Relaxed point defects in In2O3 (Ia-3)

Each is one defect in a periodic cell, named by the atoms that it adds and removes. Nearby atoms may have rearranged, and its site needn't be the most stable one. Unless it was free, the lattice is the bulk crystal's, which may come from another functional.

One interstitial Cu atom (CuIn32O48, charge +1), loosely relaxed in r2SCAN:
81
Lattice="0 0 -10.1577 0 10.1577 0 10.1577 0 0" pbc="T T T"
O 3.624 1.341 -9.203
O 6.497 3.739 -9.198
O 1.419 6.42 -9.187
O 8.681 8.773 -9.183
Cu 1.205 1.205 -8.956
O 9.208 1.401 -8.841
O 0.96 3.625 -8.822
O 3.739 4.119 -8.752
O 6.042 6.497 -8.822
O 4.117 8.721 -8.81
O 1.324 9.207 -8.762
O 6.42 0.976 -8.746
O 8.813 6.029 -8.741
In 5.073 2.543 -7.968
In 10.146 7.601 -7.956
In 7.955 0.005 -7.618
In 2.195 5.072 -7.621
In 7.259 5.079 -7.625
In 2.964 10.082 -7.552
In 5.096 7.596 -7.27
In 10.083 2.611 -7.2
O 1.342 0.96 -6.539
O 8.784 4.145 -6.476
O 3.735 6.036 -6.514
O 6.422 9.188 -6.513
O 4.12 1.411 -6.425
O 6.038 3.649 -6.428
O 0.966 6.497 -6.424
O 9.187 8.741 -6.432
O 6.504 6.413 -6.051
O 8.721 1.352 -6.047
O 1.412 3.739 -6.044
O 3.688 8.784 -6.018
In 2.543 2.195 -5.091
In 7.597 2.893 -5.068
In 5.076 5.075 -5.087
In 10.154 5.087 -5.071
In 2.539 7.258 -5.085
In 7.616 7.957 -5.091
In 5.094 10.154 -5.077
In 10.152 10.155 -5.084
O 6.499 1.34 -4.122
O 3.65 3.735 -4.126
O 8.72 6.414 -4.121
O 1.423 8.812 -4.135
O 3.741 0.965 -3.667
O 0.976 1.418 -3.744
O 9.189 3.651 -3.743
O 6.415 4.112 -3.66
O 1.341 6.041 -3.666
O 4.112 6.503 -3.749
O 6.043 8.719 -3.749
O 8.812 9.186 -3.656
In 5.08 2.538 -2.905
In 10.149 7.591 -2.931
In 2.894 5.095 -2.566
In 2.209 10.144 -2.564
In 7.233 10.149 -2.572
In 7.958 5.072 -2.548
In 0.006 2.546 -2.21
In 5.073 7.615 -2.205
O 8.773 0.982 -1.484
O 6.029 1.422 -1.35
O 4.145 3.686 -1.379
O 1.354 4.116 -1.443
O 6.415 6.042 -1.443
O 9.187 6.508 -1.352
O 0.983 8.679 -1.391
O 3.732 9.186 -1.422
O 1.401 1.321 -0.958
O 8.742 3.732 -0.977
O 3.651 6.42 -0.975
O 6.508 8.811 -0.977
In 9.947 9.946 -0.219
In 2.61 2.962 -0.08
In 7.603 2.208 -0.019
In 5.087 5.092 -0.009
In 10.156 5.079 -0.011
In 7.593 7.232 -0.014
In 2.547 7.954 0
In 5.08 10.151 -0.009

One interstitial Cu atom (CuIn32O48, charge +3, atomic moments summing to 1.9 μB), loosely relaxed in r2SCAN:
81
Lattice="0 0 -10.1577 0 10.1577 0 10.1577 0 0" pbc="T T T"
In 10.154 0.044 -10.156
In 0.045 5.077 -10.156
O 3.635 1.362 -9.195
O 6.479 3.764 -9.223
O 1.445 6.415 -9.18
O 8.599 8.779 -9.044
O 4.062 8.745 -8.851
O 9.178 1.443 -8.818
O 0.969 3.666 -8.809
O 6.194 6.64 -8.778
O 1.316 9.224 -8.758
O 6.382 1.016 -8.746
O 3.759 4.16 -8.746
O 8.782 6.189 -8.604
In 5.029 2.558 -7.969
In 0.197 7.647 -7.92
In 2.872 0.035 -7.639
In 7.914 0.197 -7.588
In 7.321 4.88 -7.648
In 2.206 5.042 -7.596
Cu 7.618 7.617 -7.618
In 0.049 2.519 -7.266
In 4.881 7.588 -7.316
O 6.454 9.045 -6.632
O 1.319 0.917 -6.49
O 8.853 4.061 -6.49
O 3.762 6.01 -6.478
O 9.042 8.595 -6.457
O 4.109 1.411 -6.427
O 6.058 3.634 -6.417
O 1.016 6.489 -6.384
O 6.636 6.455 -6.191
O 3.633 8.819 -6.055
O 8.756 1.313 -6.012
O 1.443 3.714 -6.04
In 5.034 0 -5.08
In 2.531 2.174 -5.059
In 5.081 5.032 -5.079
In 7.64 2.87 -5.043
In 0.031 5.046 -5.047
In 2.559 7.265 -5.029
In 10.155 10.153 -5.035
In 7.584 7.916 -4.879
O 6.489 1.32 -4.157
O 3.656 3.725 -4.12
O 8.745 6.383 -4.062
O 1.409 8.806 -4.109
O 4.16 6.487 -3.757
O 6.009 8.757 -3.762
O 3.725 0.958 -3.655
O 0.956 1.419 -3.726
O 9.195 3.635 -3.716
O 6.428 4.108 -3.668
O 1.363 6.04 -3.637
O 8.817 9.177 -3.635
In 5.061 2.533 -2.9
In 0.034 7.595 -2.871
In 7.266 0.048 -2.558
In 2.175 0.016 -2.533
In 7.969 5.028 -2.52
In 2.903 5.06 -2.544
In 0.017 2.543 -2.177
In 5.044 7.64 -2.207
O 8.808 0.968 -1.41
O 6.041 1.441 -1.362
O 4.121 3.657 -1.351
O 1.353 4.118 -1.422
O 6.418 6.057 -1.443
O 3.715 9.194 -1.441
O 9.227 6.477 -1.316
O 0.918 8.747 -1.321
O 1.421 1.351 -0.957
O 3.669 6.429 -0.968
O 6.491 8.852 -1.015
O 8.747 3.757 -0.921
In 7.652 7.318 -0.198
In 5.047 0.031 -0.031
In 7.596 2.207 -0.034
In 2.546 2.902 -0.018
In 5.08 5.081 -0.043
In 2.519 7.969 -0.049

One interstitial Cu atom (CuIn32O48, charge +2, atomic moments summing to 1 μB), loosely relaxed in r2SCAN:
81
Lattice="0 0 -10.1577 0 10.1577 0 10.1577 0 0" pbc="T T T"
In 2.551 7.951 -10.154
In 5.049 10.155 -10.155
O 3.391 1.319 -9.163
O 6.494 3.726 -9.191
O 1.42 6.415 -9.184
O 8.675 8.77 -9.187
Cu 1.244 1.241 -8.975
O 6.435 0.994 -8.752
O 9.414 1.337 -8.848
O 0.978 3.571 -8.822
O 3.744 4.106 -8.767
O 6.045 6.495 -8.824
O 4.115 8.737 -8.79
O 1.317 9.238 -8.782
O 8.816 6.024 -8.739
In 5.052 2.55 -7.953
In 10.144 7.594 -7.955
In 2.207 5.07 -7.62
In 7.257 5.08 -7.624
In 7.971 10.149 -7.62
In 2.95 10.016 -7.483
In 5.113 7.589 -7.266
In 10.082 2.648 -7.155
O 1.341 0.978 -6.582
O 8.781 4.159 -6.467
O 3.743 6.034 -6.521
O 6.431 9.192 -6.518
O 4.125 1.388 -6.436
O 6.035 3.645 -6.426
O 0.973 6.496 -6.429
O 9.196 8.744 -6.437
O 8.719 1.362 -6.075
O 6.512 6.414 -6.05
O 1.419 3.749 -6.035
O 3.714 8.762 -5.983
In 10.151 0.001 -5.089
In 2.554 2.2 -5.095
In 7.591 2.893 -5.063
In 5.082 5.08 -5.084
In 10.154 5.099 -5.062
In 2.54 7.247 -5.081
In 7.62 7.96 -5.089
In 5.115 10.154 -5.069
O 1.427 8.822 -4.153
O 6.51 1.337 -4.106
O 3.652 3.737 -4.129
O 8.72 6.418 -4.12
O 3.744 0.967 -3.674
O 0.98 1.42 -3.749
O 9.188 3.65 -3.744
O 6.417 4.111 -3.658
O 1.339 6.051 -3.666
O 4.115 6.506 -3.748
O 6.047 8.715 -3.744
O 8.815 9.197 -3.654
In 5.082 2.54 -2.912
In 10.146 7.592 -2.941
In 2.896 5.111 -2.58
In 2.212 10.143 -2.579
In 7.219 10.137 -2.56
In 7.959 5.076 -2.55
In 10.153 2.545 -2.216
In 5.069 7.619 -2.202
O 8.747 0.976 -1.463
O 1.346 4.136 -1.456
O 4.161 3.701 -1.393
O 6.417 6.045 -1.448
O 0.997 8.669 -1.41
O 3.719 9.198 -1.41
O 5.993 1.424 -1.328
O 9.188 6.509 -1.349
O 8.744 3.721 -0.969
O 3.653 6.423 -0.971
O 6.486 8.817 -0.959
O 1.36 1.338 -0.942
In 9.924 9.885 -0.272
In 2.619 3.022 -0.136
In 7.592 2.21 -0.035
In 5.101 5.1 -0.014
In 10.15 5.08 -0.009
In 7.586 7.23 -0.019
